Relaxed point defects in ZnAl2Te2Se2 (C2)

Each is one defect in a periodic cell, named by the atoms that it adds and removes. Nearby atoms may have rearranged, and its site needn't be the most stable one. Unless it was free, the lattice is the bulk crystal's, which may come from another functional.

Zn in place of one Te atom (Al14Se14Te13Zn8, charge -1, atomic moments summing to 0.5 μB), relaxed in r2SCAN+rVV10:
49
Lattice="8.3632 5.6256 4.0673 8.3632 -5.6256 4.0673 4.1511 0 -12.1284" pbc="T T T"
Se 8.4 -1.504 -10.042
Te 6.241 1.587 -8.372
Te 10.498 -4.12 -8.206
Al 4.175 0 -8.066
Zn 8.359 0.018 -8.088
Te 10.415 1.654 -7.923
Al 10.447 -2.635 -6.074
Se 12.512 -1.389 -6.149
Se 8.384 -1.383 -6.018
Al 14.643 2.997 -5.97
Se 12.541 4.162 -5.908
Te 10.419 1.599 -4.179
Zn 12.523 0.011 -4.071
Al 8.349 0.012 -4.036
Al 16.739 -0.01 -4.043
Zn 4.127 0.073 -3.949
Te 6.284 1.608 -3.943
Te 10.477 -4.017 -3.846
Te 14.647 1.536 -3.825
Al 14.621 -2.608 -2.077
Al 6.274 -2.574 -2.009
Se 12.549 -1.378 -1.992
Se 16.689 -1.381 -2.041
Se 8.353 -1.347 -2.047
Al 10.443 3.065 -2.007
Se 8.368 4.281 -1.958
Se 12.511 4.297 -1.983
Se 4.208 -1.384 -1.935
Te 6.114 1.584 -0.17
Te 14.627 1.638 -0.141
Al 12.544 0.059 -0.021
Zn 16.716 0.054 0.035
Zn 8.294 0.154 -0.03
Te 10.414 -3.969 0.069
Zn 0.219 -0.009 0.107
Al 3.99 -0.04 0.146
Te 10.467 1.64 0.156
Se 12.529 -1.295 1.947
Se 8.297 -1.241 2.013
Al 6.252 3.027 1.974
Se 8.32 4.239 2.001
Al 10.392 -2.424 2.325
Te 10.424 1.634 3.932
Zn 10.482 -4.094 4.03
Al 8.326 0.062 4.023
Zn 12.558 0.074 4.012
Al 16.75 0.034 4.12
Te 14.673 1.617 4.23
Se 12.532 -1.376 6.078

Al in place of one Se atom (Al15Se13Te14Zn7, charge +1), loosely relaxed in r2SCAN+rVV10:
49
Lattice="8.3632 5.6256 4.0673 8.3632 -5.6256 4.0673 4.1511 0 -12.1284" pbc="T T T"
Se 8.311 -1.314 -10.102
Te 6.06 1.492 -8.252
Al 3.853 -0.079 -7.978
Zn 8.232 0.084 -8.017
Te 10.782 -4.645 -7.815
Te 10.575 1.887 -7.802
Al 14.471 3.256 -6.334
Al 11.695 4.291 -6.19
Se 8.497 -1.394 -6.069
Se 12.583 -1.327 -6.08
Al 10.572 -2.653 -5.98
Al 8.375 -0.008 -4.056
Al 16.649 0.064 -4.093
Te 10.444 1.629 -4.146
Zn 4.148 0.073 -3.965
Zn 12.616 0.112 -4.014
Te 14.639 1.817 -4.026
Te 6.312 1.579 -3.892
Te 10.357 -3.874 -3.695
Se 16.56 -1.311 -2.086
Al 14.532 -2.652 -2.016
Al 6.253 -2.583 -1.995
Se 8.317 -1.345 -2.033
Se 12.526 -1.34 -1.993
Se 8.331 4.305 -2.03
Se 4.187 -1.348 -1.924
Al 10.382 3.041 -1.945
Se 12.453 4.238 -1.917
Te 10.446 -3.947 -0.102
Te 6.312 1.631 -0.129
Te 14.553 1.663 -0.148
Al 12.54 0.007 0.015
Al 4.278 0.063 0.037
Zn 16.667 0.134 0.007
Zn 8.363 0.009 0.076
Te 10.464 1.552 0.174
Se 8.448 4.179 1.765
Se 12.531 -1.406 1.992
Al 6.315 3.115 1.998
Al 10.414 -2.566 2.094
Se 8.301 -1.376 2.169
Te 10.528 1.577 3.811
Zn 9.101 5.049 3.943
Zn 12.625 0.03 4.023
Al 16.739 0.1 3.992
Al 8.426 0.095 4.092
Te 10.525 -4.045 4.259
Te 14.666 1.653 4.306
Se 12.558 -1.37 6.092

Al in place of one Se atom (Al15Se13Te14Zn7, charge +3), loosely relaxed in r2SCAN+rVV10:
49
Lattice="8.3632 5.6256 4.0673 8.3632 -5.6256 4.0673 4.1511 0 -12.1284" pbc="T T T"
Te 6.068 1.411 -8.325
Te 10.401 -4.009 -8.157
Al 3.843 -0.22 -8.177
Zn 8.264 0.093 -7.966
Al 12.622 0.055 -7.998
Te 10.517 1.737 -7.862
Se 12.594 -1.355 -6.058
Al 10.493 -2.55 -5.98
Se 8.399 -1.363 -6.005
Se 16.686 -1.346 -6
Al 15.342 2.659 -6.014
Al 10.79 3.531 -5.728
Al 8.261 -0.029 -4.014
Zn 12.677 -0.01 -4.012
Al 16.747 -0.001 -4.012
Zn 4.144 0.072 -4.025
Te 10.46 1.512 -3.977
Te 10.444 -3.945 -3.795
Te 6.28 1.617 -3.833
Te 14.7 1.663 -3.76
Al 14.553 -2.803 -2.042
Al 6.255 -2.559 -2.01
Se 4.168 -1.367 -1.982
Se 8.346 -1.365 -2.022
Se 12.62 -1.383 -1.967
Se 16.706 -1.372 -1.979
Se 8.334 4.244 -1.998
Se 12.495 4.23 -2.006
Al 10.427 3.081 -1.838
Te 10.439 -3.95 -0.124
Te 6.259 1.636 -0.128
Te 14.57 1.651 -0.132
Al 4.205 0.043 -0.04
Zn 8.336 0.045 0.047
Al 12.569 -0.004 0.044
Zn 16.681 0.174 0.144
Te 10.471 1.54 0.231
Se 8.403 4.24 1.871
Se 12.573 -1.396 2.023
Se 4.4 -1.237 2.035
Al 6.27 3.131 1.987
Al 10.464 -2.548 2.08
Se 8.378 -1.323 2.155
Zn 8.432 -5.237 3.456
Te 10.492 1.718 3.874
Zn 12.614 0.061 4.01
Al 16.741 0.073 3.984
Te 14.683 1.645 4.246
Te 10.495 -3.998 4.287

Al in place of one Se atom (Al15Se13Te14Zn7, charge -1), relaxed in r2SCAN+rVV10:
49
Lattice="8.3632 5.6256 4.0673 8.3632 -5.6256 4.0673 4.1511 0 -12.1284" pbc="T T T"
Te 10.322 -3.89 -8.328
Te 6.16 1.572 -8.218
Zn 8.334 0.107 -8.087
Al 3.978 -0.036 -8.009
Te 10.546 1.652 -7.917
Al 10.418 -2.597 -6.07
Se 12.506 -1.384 -6.088
Al 12.495 4.32 -6.114
Se 16.76 -1.419 -5.975
Se 8.373 -1.311 -6.02
Al 14.597 2.956 -6.02
Zn 20.646 -0.051 -4.074
Te 10.511 1.625 -4.134
Zn 12.594 0.011 -4.015
Al 16.766 -0.002 -4
Al 8.383 0.06 -4.039
Zn 4.168 0.08 -3.947
Te 6.317 1.63 -3.867
Te 10.382 -3.87 -3.805
Te 14.698 1.529 -3.825
Al 6.244 -2.56 -2.019
Al 14.667 -2.601 -2.007
Se 16.777 -1.402 -2.017
Se 8.316 -1.329 -2.044
Se 8.383 4.267 -2.041
Se 4.163 -1.362 -1.93
Se 12.585 -1.387 -1.943
Al 10.466 3.057 -1.949
Se 12.505 4.291 -1.892
Te 10.436 -3.985 -0.132
Te 6.203 1.585 -0.127
Te 14.574 1.623 -0.124
Zn 8.32 0.049 0.033
Al 12.534 0.002 0.033
Zn 16.735 0.104 -0.007
Al 4.102 0.031 0.058
Te 10.451 1.574 0.187
Se 8.39 4.271 1.86
Se 12.554 -1.437 1.974
Se 4.181 -1.348 2.01
Al 6.341 3.052 2.006
Al 10.438 -2.601 2.071
Se 8.362 -1.378 2.081
Te 10.55 1.503 3.917
Al 16.735 0.033 3.991
Zn 12.609 -0.056 4.058
Al 8.435 0.008 4.065
Te 10.359 -4.065 4.202
Te 14.665 1.597 4.2

Al in place of one Se atom (Al15Se13Te14Zn7, charge -3), loosely relaxed in r2SCAN+rVV10:
49
Lattice="8.3632 5.6256 4.0673 8.3632 -5.6256 4.0673 4.1511 0 -12.1284" pbc="T T T"
Al 4.16 -0.243 -8.515
Te 10.477 -3.976 -8.233
Zn 8.259 0.011 -8.183
Te 6.211 1.618 -8.196
Te 10.435 1.507 -7.98
Zn 12.552 5.427 -7.461
Se 12.489 -1.369 -6.089
Al 10.406 -2.603 -6.048
Se 8.354 -1.342 -6.024
Al 14.076 3.466 -6.012
Al 11.565 3.682 -6.034
Se 16.78 -1.38 -5.928
Zn 4.175 0.015 -4.069
Te 10.447 1.504 -4.101
Al 8.344 -0.039 -4.001
Zn 12.674 0.042 -4.021
Al 16.769 0.084 -3.969
Te 6.304 1.589 -3.855
Te 14.704 1.609 -3.924
Te 10.554 -3.921 -3.839
Se 12.518 4.321 -2.056
Al 6.224 -2.601 -1.975
Al 14.693 -2.598 -1.983
Se 8.301 -1.392 -1.986
Se 16.761 -1.345 -1.957
Al 10.512 3.084 -2
Se 8.41 4.278 -2.009
Se 12.6 -1.367 -1.935
Se 4.188 -1.332 -1.942
Te 10.432 -4.021 -0.135
Te 6.256 1.608 -0.114
Te 14.627 1.648 -0.122
Al 12.569 0.044 0.02
Zn 8.37 0.069 0.049
Zn 16.836 0.169 0.049
Al 4.144 0.047 0.066
Te 10.49 1.628 0.185
Se 4.02 -1.419 1.937
Se 12.559 -1.365 1.98
Al 6.359 3.083 2.046
Se 8.377 4.318 2.006
Al 10.486 -2.603 2.053
Se 8.402 -1.383 2.075
Te 10.455 1.593 4.011
Al 8.449 0.016 4.065
Zn 12.493 0.018 4.117
Al 16.731 -0.016 4.085
Te 10.467 -3.988 4.222
Te 14.646 1.567 4.237

Al in place of one Se atom (Al15Se13Te14Zn7, charge +2, atomic moments summing to 0.4 μB), relaxed in r2SCAN+rVV10:
49
Lattice="8.3632 5.6256 4.0673 8.3632 -5.6256 4.0673 4.1511 0 -12.1284" pbc="T T T"
Te 6.133 1.492 -8.295
Te 10.458 -3.984 -8.222
Al 3.949 -0.126 -8.06
Al 12.562 0.041 -8.032
Zn 8.277 0.076 -7.968
Zn 12.342 5.407 -8.042
Te 10.471 1.688 -7.927
Se 12.566 -1.343 -6.065
Al 15.214 2.679 -6.05
Al 11.148 3.928 -6.091
Al 10.473 -2.563 -6.015
Se 8.392 -1.349 -5.974
Se 16.658 -1.335 -5.999
Te 10.525 1.686 -4.132
Zn 12.616 0.038 -4.021
Zn 4.187 0.118 -3.977
Al 8.364 0.072 -4.029
Al 16.756 0.083 -4.046
Te 10.449 -3.919 -3.79
Te 6.334 1.677 -3.847
Te 14.67 1.694 -3.774
Se 8.379 -1.331 -2.059
Al 14.671 -2.704 -2.039
Al 6.295 -2.55 -2.037
Se 4.195 -1.381 -1.99
Se 12.669 -1.369 -1.977
Se 16.844 -1.291 -2.024
Se 8.37 4.26 -1.961
Al 10.468 3.092 -1.894
Se 12.537 4.271 -1.927
Te 6.199 1.596 -0.161
Te 10.435 -3.969 -0.114
Te 14.573 1.583 -0.109
Al 4.148 0.009 -0.024
Zn 8.314 0.039 0.034
Al 12.538 -0.049 0.068
Zn 16.725 0.143 0.141
Te 10.46 1.529 0.173
Se 8.334 4.215 1.92
Se 4.337 -1.288 2.041
Al 6.231 3.092 1.951
Al 10.375 -2.652 2.132
Se 12.478 -1.441 2.059
Se 8.34 -1.345 2.134
Te 10.457 1.691 3.831
Zn 12.597 0.049 4.02
Al 16.738 0.055 4.064
Te 14.675 1.644 4.219
Te 10.331 -4.213 4.264

Al in place of one Se atom (Al15Se13Te14Zn7, charge -2, atomic moments summing to 0.3 μB), loosely relaxed in r2SCAN+rVV10:
49
Lattice="8.3632 5.6256 4.0673 8.3632 -5.6256 4.0673 4.1511 0 -12.1284" pbc="T T T"
Te 10.368 -3.884 -8.309
Te 6.187 1.591 -8.217
Al 4.043 -0.08 -8.143
Zn 8.313 0.053 -8.138
Zn 12.307 5.496 -7.963
Te 10.487 1.592 -7.933
Al 10.425 -2.587 -6.061
Se 12.512 -1.362 -6.082
Se 16.775 -1.402 -5.961
Se 8.385 -1.31 -6.01
Al 14.44 3.08 -6.028
Al 12.14 4.036 -6.05
Te 10.514 1.649 -4.2
Al 8.419 0.047 -4.012
Al 16.785 0.035 -3.992
Zn 4.199 0.084 -3.976
Zn 12.623 0.063 -4.019
Te 6.341 1.635 -3.859
Te 14.726 1.567 -3.852
Te 10.441 -3.86 -3.805
Al 6.234 -2.575 -2.005
Al 14.69 -2.595 -2.006
Se 8.303 -1.356 -2.014
Se 12.601 -1.366 -1.952
Se 16.778 -1.367 -2.003
Al 10.509 3.071 -2.001
Se 8.415 4.275 -2.042
Se 4.169 -1.35 -1.94
Se 12.528 4.325 -1.928
Te 10.446 -3.993 -0.132
Te 6.206 1.595 -0.134
Te 14.594 1.629 -0.126
Al 12.545 0.015 0.025
Zn 8.323 0.053 0.033
Zn 16.787 0.137 -0.002
Al 4.101 0.033 0.056
Te 10.459 1.588 0.154
Se 8.382 4.282 1.898
Se 4.135 -1.396 1.964
Se 12.547 -1.412 1.978
Al 6.347 3.047 2.023
Al 10.449 -2.614 2.079
Se 8.379 -1.374 2.078
Te 10.52 1.527 3.925
Al 16.747 0.016 4.01
Al 8.429 0.017 4.064
Zn 12.579 -0.027 4.077
Te 10.366 -4.067 4.215
Te 14.668 1.584 4.21

Al in place of one Te atom (Al15Se14Te13Zn7, charge +1), relaxed in r2SCAN+rVV10:
49
Lattice="8.3632 5.6256 4.0673 8.3632 -5.6256 4.0673 4.1511 0 -12.1284" pbc="T T T"
Te 6.249 1.571 -8.427
Te 10.377 -4.092 -8.272
Al 4.129 0.022 -8.084
Zn 8.372 -0.032 -8.097
Zn 12.065 5.265 -8.027
Te 10.403 1.651 -7.944
Se 12.475 -1.415 -6.155
Al 10.394 -2.647 -6.052
Se 8.34 -1.404 -6.035
Al 14.716 2.975 -6.046
Se 12.626 4.205 -5.962
Te 10.4 1.622 -4.221
Al 16.616 -0.067 -4.075
Al 8.35 0.006 -4.054
Zn 12.467 0.013 -4.071
Te 6.279 1.594 -4.016
Zn 4.12 0.079 -3.934
Te 14.604 1.545 -3.875
Te 10.442 -4.027 -3.84
Al 14.599 -2.576 -2.107
Se 8.342 -1.39 -2.083
Se 16.676 -1.383 -2.07
Al 6.209 -2.524 -1.996
Se 12.514 -1.398 -2.023
Al 10.455 3.062 -2.031
Se 8.378 4.289 -1.961
Se 12.516 4.319 -2.007
Se 4.149 -1.285 -1.846
Te 6.318 1.581 -0.276
Te 14.573 1.65 -0.125
Zn 8.421 0.029 -0.034
Al 12.539 0.014 -0.036
Zn 16.656 0.072 0.046
Te 10.498 1.623 0.137
Te 10.407 -3.966 0.226
Al 4.169 0.113 0.242
Se 12.542 -1.375 1.936
Al 6.351 2.915 1.91
Se 8.382 4.204 1.981
Se 4.305 -1.504 2.059
Se 8.292 -1.316 2.067
Al 10.39 -2.438 2.459
Zn 12.59 0.103 3.868
Te 10.428 1.602 3.888
Al 8.32 0.052 4.029
Al 16.738 0.062 4.088
Te 14.661 1.629 4.228
Al 11.061 -3.398 4.831
Se 12.576 -1.468 5.933

Al in place of one Te atom (Al15Se14Te13Zn7, charge +3), loosely relaxed in r2SCAN+rVV10:
49
Lattice="8.3632 5.6256 4.0673 8.3632 -5.6256 4.0673 4.1511 0 -12.1284" pbc="T T T"
Se 8.283 -1.391 -10.114
Te 6.23 1.576 -8.42
Te 10.409 -4.005 -8.298
Al 4.08 0.003 -8.111
Zn 8.397 0.026 -8.079
Zn 12.009 5.268 -8.08
Te 10.395 1.664 -7.928
Al 14.576 -2.655 -6.81
Se 8.392 -1.391 -6.056
Se 12.524 -1.294 -6.123
Al 14.584 2.97 -6.106
Al 10.425 -2.671 -6.039
Se 12.527 4.22 -6.003
Te 10.42 1.625 -4.234
Al 8.386 0.001 -4.061
Zn 4.187 0.077 -4.056
Al 16.631 0.06 -3.998
Te 6.316 1.599 -4.044
Zn 12.511 0.117 -3.871
Te 14.616 1.666 -3.861
Te 10.438 -4.014 -3.816
Al 6.347 -2.673 -2.125
Al 14.623 -2.525 -2.099
Se 4.221 -1.504 -2.057
Se 8.4 -1.42 -2.105
Se 16.728 -1.386 -2.093
Se 12.495 -1.446 -1.982
Al 10.465 3.036 -2.026
Se 12.538 4.288 -2.047
Se 8.39 4.261 -1.949
Te 6.24 1.562 -0.289
Te 14.586 1.518 -0.2
Al 4.704 -0.437 -0.035
Al 12.507 -0.059 0.029
Zn 8.451 -0.039 -0.043
Zn 16.702 0.008 0.032
Te 10.479 1.584 0.147
Te 10.439 -4.052 0.319
Al 6.204 2.906 1.933
Se 12.548 -1.421 2.045
Se 8.264 4.138 1.954
Se 8.365 -1.371 2.097
Al 10.449 -2.555 2.529
Te 10.43 1.655 3.809
Zn 12.594 0.17 3.885
Al 8.335 0.118 3.952
Al 16.736 0.019 4.1
Te 14.699 1.65 4.194
Se 12.506 -1.307 6.02

Al in place of one Te atom (Al15Se14Te13Zn7, charge -1), relaxed in r2SCAN+rVV10:
49
Lattice="8.3632 5.6256 4.0673 8.3632 -5.6256 4.0673 4.1511 0 -12.1284" pbc="T T T"
Te 6.23 1.563 -8.401
Te 10.346 -4.094 -8.221
Al 4.162 -0.03 -8.097
Zn 8.357 -0.001 -8.111
Zn 12.587 -5.484 -7.905
Te 10.409 1.63 -7.926
Se 12.476 -1.407 -6.158
Al 10.398 -2.647 -6.074
Se 8.356 -1.37 -6.018
Al 14.617 3.038 -6.012
Se 12.482 4.14 -5.927
Te 10.391 1.607 -4.186
Zn 12.481 0.011 -4.085
Al 16.653 -0.025 -4.057
Zn 4.131 0.045 -3.957
Al 8.337 0.013 -4.032
Te 6.264 1.602 -3.964
Te 14.587 1.549 -3.871
Te 10.479 -4.032 -3.845
Al 14.603 -2.622 -2.102
Se 8.372 -1.356 -2.051
Se 16.665 -1.398 -2.061
Al 6.29 -2.578 -1.998
Se 12.538 -1.384 -2.001
Al 10.456 3.056 -2.006
Se 12.52 4.291 -1.995
Se 4.242 -1.361 -1.916
Se 8.393 4.29 -1.945
Te 6.283 1.612 -0.188
Te 14.65 1.641 -0.142
Zn 16.722 0.039 0.031
Zn 8.392 0.118 -0.007
Al 12.581 0.05 -0.025
Te 10.426 -3.993 0.125
Al 4.16 0.072 0.126
Te 10.523 1.645 0.169
Se 4.238 -1.482 2.048
Se 8.349 -1.278 2.029
Se 12.581 -1.294 1.958
Al 6.279 3.029 1.983
Se 8.302 4.28 2.059
Al 10.463 -2.424 2.339
Te 10.422 1.629 3.918
Al 8.33 0.055 4.022
Zn 12.563 0.085 4.025
Al 10.433 -4.154 4.141
Al 16.746 0.022 4.153
Te 14.683 1.618 4.244
Se 12.533 -1.402 6.058

Al in place of one Te atom (Al15Se14Te13Zn7, charge -3), loosely relaxed in r2SCAN+rVV10:
49
Lattice="8.3632 5.6256 4.0673 8.3632 -5.6256 4.0673 4.1511 0 -12.1284" pbc="T T T"
Te 10.485 -4.105 -8.209
Zn 8.39 -0.034 -8.215
Te 6.242 1.564 -8.165
Al 4.159 -0.047 -8.132
Te 10.467 1.576 -7.978
Al 10.428 -2.649 -6.103
Se 12.489 -1.367 -6.094
Se 8.381 -1.367 -6.044
Se 16.724 -1.361 -6.003
Al 14.615 3.064 -6.034
Se 12.556 4.261 -6.03
Te 10.389 1.596 -4.194
Zn 4.066 0.004 -4.009
Al 8.318 -0.004 -4.04
Zn 12.515 0.044 -4.036
Al 16.753 0.046 -4.019
Te 10.481 -4.022 -3.868
Te 6.242 1.569 -3.859
Te 14.635 1.572 -3.884
Se 8.313 -1.377 -2.063
Al 6.194 -2.544 -2.019
Se 12.551 -1.368 -1.963
Se 16.682 -1.37 -2.029
Se 4.15 -1.342 -1.969
Al 10.424 3.022 -2.01
Se 8.352 4.237 -2.019
Se 12.496 4.242 -2.05
Al 14.616 -2.603 -1.945
Te 6.189 1.527 -0.155
Te 10.385 -4.013 -0.088
Te 14.603 1.621 -0.131
Zn 16.715 0.065 0.031
Al 3.646 0.371 -0.029
Zn 8.294 0.035 0.08
Al 12.538 0.001 0.058
Te 10.457 1.589 0.151
Se 4.155 -1.386 1.886
Al 6.306 3.014 1.938
Se 8.455 -1.438 2.038
Se 12.509 -1.419 1.951
Se 8.322 4.285 1.956
Al 10.494 -3.031 2.476
Zn 9.111 -5.182 3.94
Te 10.415 1.581 3.922
Al 8.374 -0.054 3.957
Zn 12.529 -0.011 3.955
Al 16.717 -0.007 4.054
Te 14.628 1.585 4.193
Al 10.523 -3.454 4.942

Al in place of one Te atom (Al15Se14Te13Zn7, charge +2, atomic moments summing to 0.4 μB), relaxed in r2SCAN+rVV10:
49
Lattice="8.3632 5.6256 4.0673 8.3632 -5.6256 4.0673 4.1511 0 -12.1284" pbc="T T T"
Te 6.263 1.548 -8.39
Te 10.366 -4.042 -8.285
Al 4.102 0.004 -8.096
Zn 8.402 -0.031 -8.084
Zn 12.027 5.29 -8.057
Te 10.43 1.622 -7.932
Se 12.577 -1.451 -6.155
Al 14.664 2.992 -6.071
Al 10.444 -2.657 -6.042
Se 8.388 -1.417 -6.04
Se 12.575 4.221 -5.992
Te 10.42 1.592 -4.223
Al 8.366 -0.01 -4.055
Zn 12.505 0.009 -4.043
Al 16.61 -0.009 -4.03
Zn 4.143 0.056 -4.011
Te 6.291 1.576 -4.03
Te 14.595 1.597 -3.874
Te 10.445 -4.016 -3.824
Al 14.62 -2.545 -2.085
Se 8.33 -1.401 -2.076
Se 16.705 -1.37 -2.063
Al 6.2 -2.531 -2.005
Se 12.517 -1.415 -2.006
Al 10.455 3.037 -2.036
Se 8.376 4.268 -1.971
Se 12.529 4.281 -2.035
Se 4.117 -1.288 -1.898
Te 6.286 1.598 -0.261
Te 14.556 1.635 -0.121
Zn 8.404 -0.005 -0.025
Al 12.523 -0.002 -0.017
Al 4.181 0.108 0.126
Zn 16.658 0.073 0.051
Te 10.471 1.6 0.142
Te 10.416 -4.001 0.189
Al 6.332 2.917 1.943
Se 4.225 -1.415 1.996
Se 12.568 -1.4 1.978
Se 8.365 4.2 1.973
Se 8.34 -1.365 2.091
Al 10.446 -2.499 2.37
Zn 12.585 0.126 3.885
Te 10.431 1.613 3.867
Al 8.359 0.039 4.031
Al 16.715 0.042 4.073
Te 14.66 1.641 4.227
Al 10.926 -3.23 5.06
Se 12.572 -1.42 5.974

Al in place of one Te atom (Al15Se14Te13Zn7, charge -2, atomic moments summing to 0.3 μB), relaxed in r2SCAN+rVV10:
49
Lattice="8.3632 5.6256 4.0673 8.3632 -5.6256 4.0673 4.1511 0 -12.1284" pbc="T T T"
Te 6.235 1.606 -8.36
Te 10.379 -4.104 -8.216
Al 4.179 -0.015 -8.113
Zn 8.354 0.004 -8.149
Te 10.428 1.615 -7.953
Al 10.399 -2.638 -6.094
Se 12.472 -1.391 -6.146
Se 8.355 -1.356 -6.027
Al 14.616 3.042 -6.019
Se 12.5 4.159 -5.941
Te 10.386 1.606 -4.185
Zn 12.481 0.014 -4.078
Zn 4.113 0.041 -3.95
Al 8.328 0.011 -4.028
Al 16.68 -0.014 -4.043
Te 10.478 -4.027 -3.869
Te 14.594 1.546 -3.879
Te 6.261 1.595 -3.905
Se 8.359 -1.367 -2.054
Se 16.664 -1.402 -2.052
Al 6.259 -2.565 -2.012
Al 14.597 -2.641 -2.045
Se 12.536 -1.38 -1.99
Al 10.462 3.063 -2.015
Se 8.39 4.279 -1.967
Se 12.525 4.298 -2.011
Se 4.213 -1.359 -1.921
Te 6.257 1.569 -0.176
Te 14.643 1.631 -0.142
Te 10.418 -3.986 0.004
Al 12.572 0.035 -0.007
Zn 16.726 0.038 0.017
Zn 8.376 0.097 0.014
Al 4.015 0.137 0.118
Te 10.514 1.637 0.154
Se 4.226 -1.481 2.016
Se 8.383 -1.329 2.023
Se 12.549 -1.33 1.952
Al 6.286 3.03 1.958
Se 8.306 4.291 2.027
Al 10.465 -2.611 2.354
Te 10.423 1.611 3.916
Al 8.344 0.02 3.997
Zn 12.555 0.045 4.011
Al 16.749 0.021 4.124
Zn 8.601 -5.409 4.171
Te 14.665 1.605 4.218
Al 10.472 -3.933 4.465
Se 12.542 -1.395 6.082

Al in place of one Zn atom (Al33Se32Te32Zn15, charge +1), relaxed in r2SCAN+rVV10:
112
Lattice="8.3371 -11.2512 -8.0716 -8.3371 -11.2512 8.0716 -0.0349 0 -16.1852" pbc="T T T"
Te 6.227 -9.636 -20.065
Al 6.219 -13.828 -18.191
Se 4.139 -12.62 -18.159
Al 2.05 -8.213 -18.2
Se 4.136 -7.006 -18.241
Te 2.031 -15.259 -16.325
Te 6.206 -9.644 -16.309
Te 2.035 -4.036 -16.347
Zn 4.138 -16.815 -16.168
Al 4.137 -11.233 -16.174
Te 2.073 -9.642 -16.03
Se -0.015 -18.238 -14.202
Al 2.055 -13.827 -14.155
Se 4.142 -12.626 -14.194
Se -0.037 -7.002 -14.199
Se -0.008 -1.349 -14.162
Al -2.099 -19.417 -14.131
Se -0.028 -12.623 -14.121
Se 4.15 -6.995 -14.114
Te -2.13 -15.273 -12.291
Te 2.038 -9.644 -12.28
Te -2.143 -4.02 -12.281
Zn -4.18 -11.201 -12.155
Al -0.031 -22.443 -12.115
Al -4.195 -16.863 -12.144
Al 4.149 -16.856 -12.122
Zn -0.014 -16.822 -12.125
Al -0.026 -11.238 -12.14
Zn 4.14 -11.205 -12.144
Zn -0.036 -5.581 -12.14
Te 2.089 -15.261 -11.984
Te -2.085 -9.637 -11.995
Te 6.249 -9.641 -11.973
Te 2.073 -4.012 -11.992
Se -0.026 -12.623 -10.154
Se -4.214 -6.996 -10.159
Se -0.029 -1.369 -10.171
Al 2.068 -19.453 -10.109
Se -0.017 -18.254 -10.075
Al 6.204 -13.875 -10.074
Al -2.101 -13.843 -10.123
Se -4.19 -12.633 -10.093
Se 4.154 -12.628 -10.07
Al 2.067 -8.205 -10.117
Se -0.015 -6.997 -10.075
Se 4.147 -6.99 -10.146
Te 2.044 -15.272 -8.232
Te 6.228 -9.66 -8.196
Te -2.133 -9.639 -8.243
Te 2.045 -4.012 -8.232
Zn -0.019 -22.446 -8.092
Al -0.018 -16.867 -8.092
Zn -4.177 -16.836 -8.112
Zn 4.142 -16.836 -8.072
Al -4.155 -11.273 -8.106
Al 4.119 -11.273 -8.078
Zn -0.018 -11.21 -8.092
Al -0.018 -5.608 -8.092
Te -2.08 -15.271 -7.952
Te -6.263 -9.659 -7.989
Te -2.083 -4.013 -7.953
Te 2.096 -9.639 -7.942
Al -2.104 -19.452 -6.076
Se -0.019 -18.253 -6.108
Al -6.24 -13.875 -6.11
Al 2.065 -13.843 -6.062
Se -4.19 -12.628 -6.114
Se 4.155 -12.632 -6.091
Al -2.103 -8.205 -6.068
Se -0.021 -6.997 -6.11
Se -0.01 -12.623 -6.03
Se -4.184 -6.99 -6.038
Se 4.178 -6.996 -6.026
Se -0.006 -1.369 -6.013
Te -2.126 -15.26 -4.2
Te -6.285 -9.641 -4.212
Te 2.05 -9.637 -4.19
Te -2.109 -4.012 -4.192
Al -0.005 -22.443 -4.069
Al -4.185 -16.856 -4.062
Zn -0.024 -16.821 -4.059
Al 4.159 -16.863 -4.04
Zn -4.176 -11.205 -4.04
Al -0.01 -11.238 -4.044
Zn 4.144 -11.2 -4.029
Zn -0.001 -5.582 -4.044
Te 2.093 -15.273 -3.894
Te -2.075 -9.644 -3.904
Te 2.106 -4.021 -3.902
Al 2.064 -19.417 -2.054
Se -0.008 -12.622 -2.063
Se -4.186 -6.995 -2.071
Se -0.021 -18.238 -1.982
Al -2.091 -13.827 -2.029
Se -4.178 -12.626 -1.99
Se 0.002 -7.003 -1.985
Se -0.028 -1.35 -2.022
Te -2.11 -9.642 -0.154
Al 0 -22.471 0
Zn -4.176 -16.815 -0.016
Al -0.001 -16.842 0.001
Al -4.174 -11.233 -0.011
Zn -0.001 -11.202 0.001
Al -0.001 -5.628 0
Te -2.068 -15.26 0.141
Te -6.243 -9.644 0.125
Te -2.07 -4.036 0.163
Al -6.255 -13.828 2.007
Se -4.175 -12.62 1.974
Al -2.086 -8.212 2.015
Se -4.172 -7.006 2.057
Te -6.262 -9.637 3.881
